Relaxed point defects in LiGaSe2 (I-42d)

Each is one defect in a periodic cell, named by the atoms that it adds and removes. Nearby atoms may have rearranged, and its site needn't be the most stable one. Unless it was free, the lattice is the bulk crystal's, which may come from another functional.

One Se vacancy (Ga12Li12Se23, charge -2), relaxed in r2SCAN+rVV10:
47
Lattice="2.9197 -8.7592 -5.3889 2.9197 8.7592 -5.3889 8.7592 -2.9197 5.3889" pbc="T T T"
Ga 8.267 0.279 -8.175
Li 5.911 -2.856 -8.132
Se 4.337 -4.295 -6.908
Se 4.506 1.31 -6.78
Se 7.32 -1.513 -6.561
Li 2.994 2.89 -5.46
Li 8.84 2.853 -5.374
Ga 5.231 -6.134 -5.315
Li 8.714 -3.104 -5.251
Ga 5.853 -0.143 -5.342
Li 3.295 -8.443 -5.226
Se 13.123 -4.286 -4.153
Se 6.986 -4.549 -4.081
Se 4.502 4.354 -4.072
Se 4.417 -1.484 -3.96
Se 10.365 -1.478 -4.05
Se 7.187 1.423 -4.032
Li 3.259 -6.078 -2.851
Li 8.664 -5.836 -2.726
Ga 5.851 -3.008 -2.714
Ga 11.745 -2.924 -2.722
Li 8.772 -0.025 -2.715
Li 2.928 0.064 -2.66
Ga 5.8 2.867 -2.662
Se 7.322 -7.447 -1.36
Se 10.225 -4.263 -1.39
Se 7.277 -1.576 -1.361
Se 10.253 1.576 -1.375
Se 7.327 4.304 -1.407
Se 10.334 -10.066 -1.326
Se 4.399 -4.347 -1.32
Se 1.5 -1.534 -1.285
Se 4.304 1.624 -1.309
Li 5.698 -0.032 -0.058
Ga 8.79 -8.716 -0.017
Li 11.664 -5.844 -0.024
Ga 3.002 -2.923 0.046
Ga 8.787 -2.886 -0.02
Ga 8.79 2.971 -0.048
Se 7.351 1.504 1.217
Se 10.123 -1.401 1.319
Se 10.219 -7.357 1.43
Se 7.467 -4.371 1.359
Se 4.168 -1.387 1.412
Ga 8.742 0.15 2.639
Ga 8.849 -5.821 2.715
Li 5.855 -2.805 2.673

One Se vacancy (Ga12Li12Se23, charge -1, atomic moments summing to 0.7 μB), relaxed in r2SCAN+rVV10:
47
Lattice="2.9197 -8.7592 -5.3889 2.9197 8.7592 -5.3889 8.7592 -2.9197 5.3889" pbc="T T T"
Li 5.857 -2.946 -8.005
Se 7.312 -1.315 -6.77
Se 4.449 1.382 -6.815
Se 4.386 -4.507 -6.705
Li 8.705 -2.942 -5.43
Ga 5.852 -0.038 -5.414
Li 2.953 2.905 -5.423
Ga 5.889 5.813 -5.358
Li 3.048 -8.717 -5.262
Ga 5.552 -6.167 -5.117
Se 7.122 -4.437 -4.095
Se 10.319 -1.46 -4.088
Se 13.059 -4.389 -4.036
Se 4.471 -1.462 -4.044
Se 7.179 1.462 -4.048
Se 4.481 4.357 -4.036
Ga 5.606 -8.461 -2.964
Li 3.036 -5.866 -2.83
Li 8.747 -5.791 -2.728
Ga 5.874 -2.948 -2.734
Ga 11.691 -2.893 -2.725
Li 2.953 0.01 -2.682
Li 8.759 0.004 -2.733
Ga 5.789 2.867 -2.645
Se 7.317 -7.384 -1.416
Se 4.4 -4.311 -1.375
Se 10.237 -4.25 -1.363
Se 7.307 -1.557 -1.368
Se 10.231 1.563 -1.361
Se 7.305 4.265 -1.358
Se 10.294 -10.116 -1.281
Se 1.493 -1.553 -1.307
Se 4.346 1.536 -1.28
Ga 8.744 -8.718 -0.047
Li 5.883 -5.869 -0.011
Li 11.692 -5.845 -0.048
Ga 8.775 -2.893 -0.008
Li 5.805 -0.051 -0.015
Ga 8.76 2.915 -0.004
Se 10.134 -1.445 1.349
Se 7.39 1.446 1.323
Se 10.132 -7.288 1.351
Se 7.417 -4.355 1.355
Se 4.235 -1.443 1.376
Ga 8.782 -5.811 2.71
Li 5.843 -2.871 2.726
Ga 8.781 0.05 2.714

One Li vacancy (Ga12Li11Se24, charge -1), relaxed in r2SCAN+rVV10:
47
Lattice="2.9197 -8.7592 -5.3889 2.9197 8.7592 -5.3889 8.7592 -2.9197 5.3889" pbc="T T T"
Li 5.818 -2.874 -8.163
Se 4.407 -4.46 -6.76
Se 7.29 -1.352 -6.752
Se 4.372 1.361 -6.749
Ga 5.814 -5.86 -5.377
Li 2.924 -2.932 -5.395
Li 8.756 -2.913 -5.41
Ga 5.829 0.003 -5.401
Se 4.451 -7.396 -4.164
Se 13.079 -4.295 -4.143
Se 4.488 4.362 -4.05
Se 7.194 -4.379 -4.049
Se 4.469 -1.451 -4.028
Se 10.311 -1.453 -4.049
Se 7.201 1.455 -4.046
Li 2.95 -5.906 -2.78
Ga 5.822 -8.739 -2.745
Li 8.757 -5.843 -2.7
Ga 5.836 -2.927 -2.694
Ga 11.702 -2.946 -2.744
Li 8.759 -0.007 -2.698
Ga 5.842 2.917 -2.688
Li 2.861 -0.035 -2.626
Se 7.294 -7.403 -1.365
Se 4.364 -4.295 -1.372
Se 10.226 -4.278 -1.36
Se 10.203 1.556 -1.351
Se 7.299 -1.567 -1.341
Se 4.385 1.557 -1.345
Se 7.304 4.267 -1.34
Se 10.308 -10.144 -1.235
Se 1.378 -1.527 -1.229
Ga 8.777 -8.772 -0.029
Li 5.846 -5.836 -0.006
Ga 2.905 -2.908 -0.026
Ga 8.771 -2.926 0.011
Li 5.828 -0.01 0.017
Li 11.665 -0.005 -0.007
Ga 8.786 2.933 0.039
Se 10.114 -7.291 1.355
Se 7.411 -4.389 1.356
Se 4.298 -1.499 1.373
Se 10.119 -1.459 1.362
Se 7.403 1.451 1.359
Ga 8.797 -5.823 2.743
Ga 8.734 -0.018 2.743
Li 5.907 -2.899 2.768

One Ga vacancy (Ga11Li12Se24, charge -3), relaxed in r2SCAN+rVV10:
47
Lattice="2.9197 -8.7592 -5.3889 2.9197 8.7592 -5.3889 8.7592 -2.9197 5.3889" pbc="T T T"
Li 5.847 -0.016 -10.734
Li 5.939 -2.785 -7.964
Ga 8.749 -0.128 -8.047
Li 5.753 2.774 -7.975
Se 4.371 -4.474 -6.738
Se 7.285 -1.196 -6.658
Se 4.357 1.283 -6.612
Li 8.621 -2.851 -5.469
Ga 5.85 -5.867 -5.4
Ga 11.641 0.016 -5.39
Li 2.986 2.906 -5.423
Ga 5.862 5.792 -5.379
Li 2.946 -2.851 -5.328
Li 8.73 2.799 -5.309
Se 4.581 -1.483 -4.148
Se 10.258 -1.445 -4.092
Se 7.094 1.444 -4.114
Se 4.513 -7.32 -4.043
Se 7.182 -4.411 -4.035
Se 13.018 -4.345 -3.981
Se 4.477 4.433 -3.982
Ga 5.685 -2.935 -2.766
Li 3.049 -0.113 -2.81
Li 8.645 0.087 -2.787
Ga 5.972 2.905 -2.76
Li 8.781 -5.833 -2.742
Ga 11.699 2.907 -2.679
Li 8.746 5.832 -2.694
Ga 11.687 -2.747 -2.619
Se 7.351 -7.391 -1.412
Se 10.196 -4.272 -1.381
Se 7.283 -1.617 -1.393
Se 4.378 1.592 -1.404
Se 10.223 -10.116 -1.337
Se 4.378 -4.367 -1.304
Se 1.487 -1.564 -1.345
Se 10.211 1.575 -1.333
Se 7.29 4.336 -1.278
Li 5.853 0.013 -0.119
Ga 8.74 -2.931 -0.032
Ga 8.788 2.984 0.019
Se 4.349 -1.457 1.27
Se 10.114 -1.483 1.347
Se 7.42 1.441 1.309
Se 10.131 -7.319 1.356
Se 7.403 -4.402 1.358
Ga 8.779 -0.007 2.691

One Ga vacancy (Ga11Li12Se24, charge -2, atomic moments summing to 0.6 μB), relaxed in r2SCAN+rVV10:
47
Lattice="2.9197 -8.7592 -5.3889 2.9197 8.7592 -5.3889 8.7592 -2.9197 5.3889" pbc="T T T"
Li 5.857 -0.009 -10.749
Ga 8.761 -0.09 -8.069
Li 5.906 -2.804 -7.991
Li 5.831 2.762 -7.97
Se 4.368 -4.466 -6.747
Se 7.204 -1.116 -6.7
Se 4.413 1.178 -6.634
Li 8.619 -2.804 -5.475
Ga 5.851 -5.835 -5.404
Ga 11.67 0.009 -5.384
Li 2.995 2.869 -5.38
Ga 5.863 5.805 -5.386
Li 2.927 -2.892 -5.339
Li 8.731 2.803 -5.313
Se 4.524 -7.306 -4.056
Se 7.185 -4.361 -4.054
Se 4.5 -1.45 -4.105
Se 10.284 -1.442 -4.059
Se 7.062 1.436 -4.121
Se 13.029 -4.375 -4.023
Se 4.488 4.425 -3.995
Li 8.756 -5.835 -2.752
Ga 5.743 -2.881 -2.759
Li 3.002 -0.053 -2.752
Li 8.665 0.102 -2.785
Ga 11.682 -2.859 -2.66
Ga 5.95 2.902 -2.742
Ga 11.704 2.902 -2.675
Li 8.764 5.821 -2.695
Se 7.346 -7.397 -1.387
Se 10.189 -4.301 -1.373
Se 7.305 -1.583 -1.384
Se 4.377 1.601 -1.382
Se 10.23 -10.119 -1.341
Se 4.4 -4.323 -1.328
Se 1.483 -1.563 -1.342
Se 10.224 1.555 -1.332
Se 7.285 4.337 -1.291
Li 5.839 0.011 -0.092
Ga 8.74 -2.938 -0.028
Ga 8.767 2.954 -0.003
Se 4.338 -1.466 1.298
Se 10.109 -1.486 1.347
Se 7.403 1.442 1.312
Se 10.149 -7.353 1.399
Se 7.409 -4.417 1.35
Ga 8.77 -0.001 2.685

One interstitial Se atom (Ga12Li12Se25, charge -2), loosely relaxed in r2SCAN+rVV10:
49
Lattice="2.9197 -8.7592 -5.3889 2.9197 8.7592 -5.3889 8.7592 -2.9197 5.3889" pbc="T T T"
Ga 8.75 0.009 -7.959
Li 5.879 -2.929 -7.872
Se 4.495 1.374 -6.782
Se 4.527 -4.598 -6.615
Se 7.384 -1.389 -6.571
Ga 6.064 -6.112 -5.487
Se 8.407 -5.643 -5.522
Li 8.864 -3.188 -5.37
Li 3.077 2.884 -5.351
Li 2.957 -8.678 -5.326
Ga 5.822 -0.034 -5.323
Li 8.711 2.951 -5.323
Ga 5.721 5.838 -5.156
Se 4.324 -1.51 -4.186
Se 10.403 -1.486 -4.118
Se 4.549 -7.284 -3.959
Se 13.208 -4.394 -3.972
Se 7.157 1.424 -3.968
Se 4.438 4.332 -3.812
Se 6.871 -4.086 -3.641
Li 2.456 -0.428 -3.055
Li 8.681 -5.711 -2.878
Li 3.042 -5.738 -2.684
Ga 11.781 -2.902 -2.747
Li 8.737 -0.104 -2.702
Ga 11.679 2.855 -2.706
Ga 5.654 2.642 -2.473
Ga 5.606 -2.638 -2.445
Se 3.865 1.002 -1.831
Se 7.859 4.314 -1.672
Se 10.193 -4.199 -1.489
Se 10.34 -10.068 -1.378
Se 10.32 1.42 -1.365
Se 7.348 -7.336 -1.324
Se 1.333 -1.639 -1.233
Se 4.261 -4.172 -1.135
Se 7.122 -1.298 -1.136
Li 11.647 -5.9 -0.231
Ga 8.696 -2.836 -0.159
Ga 8.833 -8.737 -0.05
Ga 8.941 2.966 -0.075
Li 5.591 0.43 0.022
Se 10.143 -1.499 1.186
Se 10.199 -7.278 1.311
Se 7.504 -4.38 1.253
Se 4.243 -1.37 1.402
Se 7.665 1.499 1.436
Li 6.087 -2.723 2.486
Ga 8.989 -0.003 2.678

One interstitial Se atom (Ga12Li12Se25, charge -1, atomic moments summing to 0.6 μB), loosely relaxed in r2SCAN+rVV10:
49
Lattice="2.9197 -8.7592 -5.3889 2.9197 8.7592 -5.3889 8.7592 -2.9197 5.3889" pbc="T T T"
Li 5.86 0.06 -10.677
Ga 8.78 -0.03 -8.03
Li 6.015 -3.046 -7.805
Se 4.506 1.364 -6.704
Se 4.489 -4.59 -6.616
Se 7.47 -1.426 -6.583
Ga 6.131 -5.96 -5.449
Ga 5.909 -0.069 -5.381
Ga 11.716 -0.032 -5.362
Li 8.705 2.903 -5.446
Ga 5.704 5.832 -5.332
Li 8.869 -2.992 -5.12
Se 4.465 -1.541 -4.145
Se 4.253 4.326 -4.137
Se 4.592 -7.287 -3.993
Se 7.143 1.48 -4.025
Se 10.401 -1.381 -3.861
Se 13.323 -4.4 -3.746
Se 7.094 -4.309 -3.708
Li 2.51 -0.402 -3.119
Ga 5.306 2.532 -2.898
Li 2.992 -5.83 -2.732
Ga 11.627 2.868 -2.712
Li 8.793 -5.807 -2.641
Ga 11.799 -2.913 -2.637
Li 8.642 0.002 -2.643
Ga 5.713 -2.839 -2.543
Se 3.883 0.991 -1.704
Se 10.267 -10.115 -1.359
Se 10.141 1.56 -1.379
Se 7.347 -7.425 -1.312
Se 4.26 -4.244 -1.257
Se 10.249 -4.216 -1.328
Se 1.312 -1.586 -1.321
Se 7.157 -1.435 -1.231
Se 7.971 4.756 -1.069
Se 5.719 3.401 -0.78
Li 11.604 -0.053 -0.185
Li 11.694 -5.915 -0.105
Ga 8.689 -2.868 -0.072
Li 5.739 0.372 -0.06
Ga 9.025 3.049 0.159
Se 7.41 -4.429 1.242
Se 10.064 -1.435 1.249
Se 10.156 -7.291 1.347
Se 4.227 -1.438 1.301
Se 7.542 1.557 1.422
Li 5.997 -2.772 2.438
Ga 8.847 0.032 2.739

One interstitial Ga atom (Ga13Li12Se24, charge +3), loosely relaxed in r2SCAN+rVV10:
49
Lattice="2.9197 -8.7592 -5.3889 2.9197 8.7592 -5.3889 8.7592 -2.9197 5.3889" pbc="T T T"
Li 5.876 0.03 -10.674
Li 5.888 -2.899 -8.046
Li 5.94 2.891 -7.963
Se 4.445 -4.435 -6.676
Se 7.283 -1.308 -6.727
Se 4.351 1.405 -6.719
Li 8.726 -2.837 -5.424
Ga 11.687 -0.027 -5.364
Ga 5.84 0.063 -5.421
Li 3.06 3.043 -5.418
Ga 5.877 -5.84 -5.331
Li 2.945 -2.941 -5.338
Se 7.223 -4.294 -4.051
Se 10.34 -1.507 -4.057
Se 4.434 -1.368 -4.056
Se 7.168 1.53 -4.072
Se 4.522 -7.271 -3.995
Se 13.096 -4.356 -3.963
Se 4.491 4.448 -4.017
Li 8.717 -0.02 -3.025
Ga 5.651 -2.979 -2.877
Ga 5.863 -8.742 -2.658
Li 8.647 -5.779 -2.668
Ga 11.703 -2.889 -2.67
Ga 5.833 2.963 -2.703
Li 2.995 -0.026 -2.561
Se 10.288 -4.369 -1.371
Se 10.086 1.607 -1.359
Se 10.223 -10.19 -1.288
Se 7.369 -7.409 -1.333
Se 4.455 -4.221 -1.275
Se 1.428 -1.551 -1.295
Se 7.401 -1.599 -1.3
Se 4.392 1.612 -1.34
Se 7.253 4.37 -1.345
Ga 8.772 -0.004 -0.157
Li 5.881 -5.894 -0.037
Ga 8.781 -3.17 -0.011
Ga 2.95 -2.877 0.045
Li 5.692 -0.012 -0.001
Ga 8.762 3.181 0.006
Se 10.061 -1.419 1.319
Se 7.506 1.409 1.328
Se 10.223 -7.406 1.379
Se 7.404 -4.477 1.399
Se 4.297 -1.451 1.4
Ga 8.992 -5.819 2.569
Li 5.851 -2.922 2.681
Ga 8.785 -0.004 2.992

One interstitial Ga atom (Ga13Li12Se24, charge +2, atomic moments summing to 0.7 μB), loosely relaxed in r2SCAN+rVV10:
49
Lattice="2.9197 -8.7592 -5.3889 2.9197 8.7592 -5.3889 8.7592 -2.9197 5.3889" pbc="T T T"
Li 5.841 -0.029 -10.725
Li 6.016 -2.759 -7.813
Se 4.562 1.243 -6.852
Se 4.329 -4.533 -6.742
Se 7.474 -1.311 -6.593
Ga 5.861 -5.888 -5.351
Ga 5.913 -0.022 -5.327
Ga 11.641 0.006 -5.343
Li 8.775 -2.931 -5.243
Se 13.017 -4.504 -4.059
Se 4.485 -1.46 -4.057
Se 4.424 4.377 -4.1
Se 4.475 -7.315 -4.032
Se 7.164 -4.388 -4.022
Se 10.358 -1.488 -3.968
Se 7.209 1.524 -4.021
Li 2.931 0.017 -2.759
Ga 5.882 -8.712 -2.67
Li 2.975 -5.813 -2.727
Li 8.753 -5.803 -2.676
Ga 11.707 -2.965 -2.653
Ga 5.801 -2.924 -2.682
Li 8.719 -0.038 -2.72
Ga 5.782 2.878 -2.68
Se 1.434 -1.484 -1.388
Se 7.268 -1.541 -1.368
Se 10.177 1.621 -1.376
Se 7.182 4.368 -1.401
Se 10.127 -10.211 -1.278
Se 7.341 -7.364 -1.328
Se 4.336 -4.263 -1.326
Se 10.231 -4.281 -1.321
Se 4.351 1.53 -1.35
Li 11.825 -0.185 -0.341
Ga 8.733 -2.897 -0.066
Ga 2.903 -2.821 -0.073
Ga 8.57 2.988 -0.099
Li 5.841 -5.809 -0.03
Li 11.654 -5.815 0.033
Li 5.799 -0.036 -0.005
Se 7.406 -4.346 1.321
Se 10.099 -1.372 1.323
Ga 10.569 1.445 1.33
Se 7.345 1.451 1.343
Se 10.132 -7.316 1.367
Se 4.247 -1.462 1.357
Ga 8.801 -5.783 2.63
Li 5.807 -2.935 2.623
Ga 8.583 -0.103 2.771

Se in place of one Li atom (Ga12Li11Se25, charge -1), loosely relaxed in r2SCAN+rVV10:
48
Lattice="2.9197 -8.7592 -5.3889 2.9197 8.7592 -5.3889 8.7592 -2.9197 5.3889" pbc="T T T"
Li 5.783 -2.86 -8.163
Se 7.263 -1.324 -6.813
Se 4.332 1.416 -6.77
Se 4.36 -4.434 -6.748
Li 8.729 -2.863 -5.481
Ga 5.814 0.029 -5.472
Ga 5.788 -5.827 -5.382
Ga 11.589 0.067 -5.372
Li 8.794 2.765 -5.374
Ga 6.251 5.593 -5.12
Se 4.427 -7.339 -4.146
Se 7.209 -4.334 -4.128
Se 4.478 -1.419 -4.123
Se 12.932 -4.307 -4.028
Se 10.219 -1.432 -4.046
Se 7.158 1.449 -4.049
Se 4.543 4.361 -3.977
Ga 5.788 -8.714 -2.766
Li 2.818 -5.774 -2.83
Ga 5.836 -2.913 -2.76
Li 8.7 -5.768 -2.69
Ga 11.581 -2.894 -2.678
Li 2.766 0.023 -2.679
Li 8.719 0.031 -2.691
Ga 11.309 3.168 -2.664
Ga 5.806 2.842 -2.62
Li 8.822 5.877 -2.4
Se 2.417 -2.268 -1.654
Se 7.265 -7.384 -1.42
Se 4.575 -4.488 -1.415
Se 7.221 -1.493 -1.4
Se 10.119 -4.225 -1.297
Se 4.307 1.51 -1.322
Se 10.104 1.592 -1.292
Se 7.248 4.22 -1.288
Se 10.276 -10.066 -1.101
Li 11.581 -5.839 0.022
Ga 8.63 -2.851 -0.001
Li 5.774 -0.025 0.031
Li 11.676 0.074 -0.024
Ga 8.676 2.899 0.14
Se 7.086 -4.247 1.216
Se 10.031 -1.38 1.298
Se 9.853 -7.125 1.398
Se 7.291 1.432 1.44
Se 4.427 -1.489 1.558
Ga 8.688 -0.014 2.78
Se 9.278 -3.863 4.145

Se in place of one Li atom (Ga12Li11Se25, charge -3), loosely relaxed in r2SCAN+rVV10:
48
Lattice="2.9197 -8.7592 -5.3889 2.9197 8.7592 -5.3889 8.7592 -2.9197 5.3889" pbc="T T T"
Li 5.793 -2.487 -8.702
Se 7.319 -1.333 -6.922
Se 4.373 1.471 -6.801
Se 4.634 -4.442 -6.75
Li 8.723 -2.935 -5.551
Ga 5.861 0.012 -5.576
Ga 5.921 -5.931 -5.433
Se 4.557 -1.507 -4.256
Se 4.567 -7.429 -4.178
Se 10.345 -1.491 -4.222
Se 7.205 1.466 -4.194
Se 4.53 4.425 -4.167
Se 7.316 -4.416 -4.088
Li 2.904 -5.808 -2.992
Li 3.058 0.064 -3.025
Se 12.129 -4.965 -2.888
Li 8.66 -0.165 -2.912
Ga 5.975 -8.741 -2.786
Ga 5.863 -2.977 -2.809
Ga 5.838 2.916 -2.797
Li 9.12 -5.717 -2.739
Ga 11.44 -2.791 -2.499
Ga 11.552 3.186 -2.281
Li 9.053 5.724 -2.017
Se 10.116 1.249 -1.565
Se 4.484 -4.407 -1.461
Se 2.014 -1.514 -1.535
Se 4.416 1.49 -1.484
Se 7.4 -7.315 -1.444
Se 7.109 -1.464 -1.412
Se 7.223 4.126 -1.308
Se 10.424 -9.893 -1.06
Se 9.871 -3.946 -1.028
Li 11.627 -5.718 -0.32
Se 10.726 4.31 -0.247
Ga 3.143 -2.928 -0.064
Li 5.958 -5.839 -0.04
Li 5.675 -0.071 0.009
Li 11.599 0.019 -0.009
Ga 8.891 2.788 -0.048
Ga 8.831 -8.552 0.062
Ga 8.397 -2.693 0.239
Se 7.372 1.269 1.228
Se 10.037 -7.011 1.404
Se 10.015 -1.378 1.442
Se 7.171 -4.296 1.496
Se 4.472 -1.627 1.529
Ga 8.791 0.148 2.819

Se in place of one Li atom (Ga12Li11Se25, charge -2, atomic moments summing to 0.7 μB), loosely relaxed in r2SCAN+rVV10:
48
Lattice="2.9197 -8.7592 -5.3889 2.9197 8.7592 -5.3889 8.7592 -2.9197 5.3889" pbc="T T T"
Li 5.868 -2.696 -8.373
Se 4.537 -4.425 -6.763
Se 7.341 -1.291 -6.85
Se 4.381 1.596 -6.714
Li 8.755 -2.98 -5.567
Ga 5.827 0.046 -5.55
Ga 5.874 -5.884 -5.424
Se 10.332 -1.477 -4.273
Se 4.521 -7.4 -4.181
Se 4.528 -1.459 -4.194
Se 7.203 1.472 -4.187
Se 7.26 -4.37 -4.102
Se 4.543 4.428 -4.096
Se 12.318 -4.664 -3.036
Li 8.581 -0.238 -3.017
Li 2.935 -5.8 -2.936
Li 3.023 0.072 -2.918
Ga 5.935 -8.691 -2.776
Li 9.014 -5.675 -2.783
Ga 5.847 -2.934 -2.773
Ga 5.855 2.901 -2.789
Ga 11.484 -2.595 -2.494
Ga 11.609 3.027 -2.412
Li 8.853 5.864 -2.269
Se 10.129 1.132 -1.734
Se 7.413 -7.29 -1.462
Se 1.838 -1.506 -1.484
Se 4.457 -4.353 -1.427
Se 7.175 -1.499 -1.37
Se 4.406 1.532 -1.438
Se 7.301 4.097 -1.336
Se 10.389 -10.01 -1.114
Se 9.989 -3.998 -1.127
Ga 8.875 2.565 -0.262
Li 11.658 -5.719 -0.222
Ga 3.072 -2.911 -0.05
Ga 8.834 -8.595 -0.007
Li 5.96 -5.821 -0.025
Li 5.749 -0.012 0.02
Li 11.58 0.125 0.035
Se 10.751 3.987 0.047
Ga 8.5 -2.784 0.215
Se 10.088 -7.073 1.344
Se 7.422 1.357 1.287
Se 10.055 -1.386 1.399
Se 7.234 -4.309 1.535
Se 4.415 -1.549 1.47
Ga 8.78 0.067 2.804

Se in place of one Ga atom (Ga11Li12Se25, charge +1), relaxed in r2SCAN+rVV10:
48
Lattice="2.9197 -8.7592 -5.3889 2.9197 8.7592 -5.3889 8.7592 -2.9197 5.3889" pbc="T T T"
Li 5.786 -2.957 -8.131
Se 7.383 -1.446 -6.861
Se 4.301 1.442 -6.84
Se 4.377 -4.478 -6.736
Ga 5.835 -5.833 -5.395
Li 8.781 -2.949 -5.361
Se 5.833 -0.011 -5.396
Se 4.49 -7.322 -4.068
Se 13.033 -4.37 -4.054
Se 10.289 -1.44 -4.058
Se 7.208 -4.388 -4.042
Se 4.487 4.387 -4.049
Se 4.391 -1.56 -3.932
Se 7.272 1.543 -3.942
Ga 5.916 -8.727 -2.759
Li 2.973 -5.825 -2.758
Ga 11.609 -2.957 -2.755
Li 8.764 -5.845 -2.695
Ga 11.678 2.914 -2.687
Ga 5.882 -2.985 -2.632
Li 2.87 0.036 -2.648
Li 8.789 -0.042 -2.643
Ga 5.805 2.98 -2.632
Se 10.22 -10.121 -1.346
Se 7.302 -7.39 -1.343
Se 4.358 -4.305 -1.337
Se 10.212 -4.281 -1.34
Se 1.454 -1.561 -1.34
Se 7.298 -1.565 -1.33
Se 4.382 1.562 -1.339
Se 10.207 1.564 -1.345
Se 7.324 4.296 -1.339
Ga 8.766 -8.761 -0.012
Li 11.632 -5.888 -0.035
Li 5.875 -5.808 -0.027
Ga 2.924 -2.905 -0.004
Ga 8.762 -2.921 0.018
Li 5.85 0.008 -0.006
Li 11.64 0.036 0.038
Ga 8.75 2.905 0.012
Se 4.323 -1.479 1.334
Se 10.111 -7.318 1.364
Se 7.406 -4.386 1.353
Se 10.122 -1.457 1.352
Se 7.39 1.454 1.353
Li 5.866 -2.926 2.696
Ga 8.754 -0.001 2.697
Li 8.748 -2.922 5.374

Li in place of one Se atom (Ga12Li13Se23, charge +1), relaxed in r2SCAN+rVV10:
48
Lattice="2.9197 -8.7592 -5.3889 2.9197 8.7592 -5.3889 8.7592 -2.9197 5.3889" pbc="T T T"
Li 5.479 1.686 -9.368
Li 5.93 -3.015 -7.938
Se 7.4 -1.021 -7.125
Li 5.001 3.82 -7.075
Se 4.422 1.39 -6.902
Se 4.551 -4.776 -6.465
Li 8.684 -2.834 -5.682
Ga 5.977 0.057 -5.541
Li 3.08 -3.007 -5.409
Ga 11.549 0.032 -5.44
Li 2.915 2.824 -5.309
Ga 5.979 -6.264 -5.024
Se 4.665 -1.464 -4.195
Se 7.32 -4.411 -4.116
Se 10.235 -1.494 -4.126
Se 7.274 1.479 -4.098
Se 4.598 4.365 -4.097
Se 13.053 -4.45 -3.955
Ga 5.897 -8.238 -3.146
Ga 5.988 -2.924 -2.786
Li 8.911 -5.772 -2.715
Ga 11.599 -2.932 -2.739
Li 3.104 -0.097 -2.745
Li 8.805 0.031 -2.712
Ga 5.894 2.859 -2.686
Li 8.702 5.951 -2.613
Se 7.364 -7.247 -1.418
Se 4.474 -4.235 -1.408
Se 1.576 -1.594 -1.376
Se 7.425 -1.593 -1.379
Se 10.312 -4.298 -1.269
Se 4.505 1.441 -1.323
Se 10.316 1.538 -1.322
Se 7.37 4.208 -1.321
Se 10.301 -10.112 -1.152
Li 10.969 5.041 -0.794
Li 5.895 -5.761 0.009
Ga 8.818 -2.93 0.032
Ga 3.105 -2.842 0.048
Li 6.027 -0.055 -0.034
Ga 8.784 2.823 0.071
Se 10.127 -7.337 1.295
Se 4.37 -1.322 1.349
Se 10.199 -1.548 1.43
Se 7.424 -4.314 1.458
Se 7.51 1.352 1.462
Ga 8.814 -5.853 2.654
Ga 8.917 -0.071 2.823

Li in place of one Se atom (Ga12Li13Se23, charge +3), relaxed in r2SCAN+rVV10:
48
Lattice="2.9197 -8.7592 -5.3889 2.9197 8.7592 -5.3889 8.7592 -2.9197 5.3889" pbc="T T T"
Li 5.201 1.308 -9.467
Li 5.898 -2.954 -8.402
Ga 9.085 -0.401 -7.63
Li 5.243 3.561 -7.08
Se 4.493 1.231 -6.867
Se 4.404 -4.322 -6.821
Se 7.27 -1.519 -6.754
Ga 6.207 -5.351 -5.797
Ga 5.911 -0.038 -5.365
Li 8.839 -3.014 -5.331
Li 2.97 -2.872 -5.336
Ga 11.694 0.045 -5.299
Li 8.813 2.996 -5.245
Se 4.608 4.292 -4.214
Se 13.055 -4.303 -4.116
Se 7.314 1.389 -4.068
Se 10.328 -1.459 -4.022
Se 4.517 -1.43 -4.025
Se 7.244 -4.417 -3.947
Ga 5.98 2.904 -2.8
Li 8.827 -5.935 -2.704
Ga 11.593 -3.014 -2.684
Ga 5.901 -2.826 -2.677
Li 2.962 0.012 -2.685
Li 8.836 0.005 -2.623
Se 4.424 1.639 -1.418
Se 7.372 4.298 -1.417
Se 10.32 -10.012 -1.265
Se 7.305 -7.366 -1.253
Se 10.191 -4.339 -1.308
Se 4.538 -4.22 -1.289
Se 1.577 -1.542 -1.314
Se 7.36 -1.526 -1.302
Se 10.339 1.566 -1.341
Li 10.921 5.103 -1.047
Li 11.687 -0.146 -0.059
Li 5.946 0.14 -0.064
Ga 8.808 2.91 -0.056
Ga 3.058 -2.865 0.031
Ga 8.786 -2.911 0.034
Se 4.351 -1.284 1.309
Se 7.482 1.482 1.331
Se 10.286 -7.379 1.397
Se 10.191 -1.488 1.368
Se 7.51 -4.359 1.487
Li 5.857 -2.8 2.626
Ga 8.859 0.019 2.635
Ga 8.93 -5.88 2.701

Li in place of one Se atom (Ga12Li13Se23, charge -1), relaxed in r2SCAN+rVV10:
48
Lattice="2.9197 -8.7592 -5.3889 2.9197 8.7592 -5.3889 8.7592 -2.9197 5.3889" pbc="T T T"
Li 5.949 -2.851 -8.113
Ga 8.253 0.278 -7.977
Se 4.307 -4.248 -6.914
Se 4.527 1.304 -6.768
Se 7.335 -1.528 -6.502
Li 3.004 2.89 -5.474
Ga 5.2 -5.962 -5.325
Ga 5.843 -0.143 -5.312
Li 8.828 2.882 -5.331
Ga 5.933 5.774 -5.34
Li 8.755 -3.095 -5.196
Se 6.985 -4.523 -4.086
Se 13.078 -4.336 -4.088
Se 4.498 4.339 -4.055
Se 4.405 -1.494 -3.958
Se 10.373 -1.469 -4.02
Se 7.202 1.409 -4.013
Li 3.269 -6.116 -2.876
Li 2.919 0.101 -2.773
Li 8.641 -5.828 -2.709
Ga 5.846 -2.997 -2.704
Ga 11.732 -2.915 -2.68
Li 8.792 -0.021 -2.685
Ga 5.843 2.873 -2.675
Se 10.266 -10.011 -1.359
Se 10.203 -4.258 -1.375
Se 7.277 -1.572 -1.368
Se 10.262 1.595 -1.351
Se 7.315 4.316 -1.389
Se 7.308 -7.422 -1.308
Se 4.404 -4.37 -1.336
Se 1.534 -1.519 -1.269
Se 4.273 1.659 -1.334
Li 5.767 -0.016 -0.082
Li 11.661 -11.545 0.005
Ga 8.777 -8.689 0.033
Li 11.627 -5.824 -0.008
Ga 8.773 -2.876 -0.018
Ga 8.766 2.965 -0.039
Li 2.873 0.244 0.189
Se 7.322 1.521 1.227
Se 10.097 -1.365 1.304
Se 7.46 -4.346 1.384
Se 4.196 -1.419 1.406
Se 10.217 -7.341 1.461
Ga 8.726 0.169 2.628
Ga 8.826 -5.811 2.713
Li 5.859 -2.818 2.69
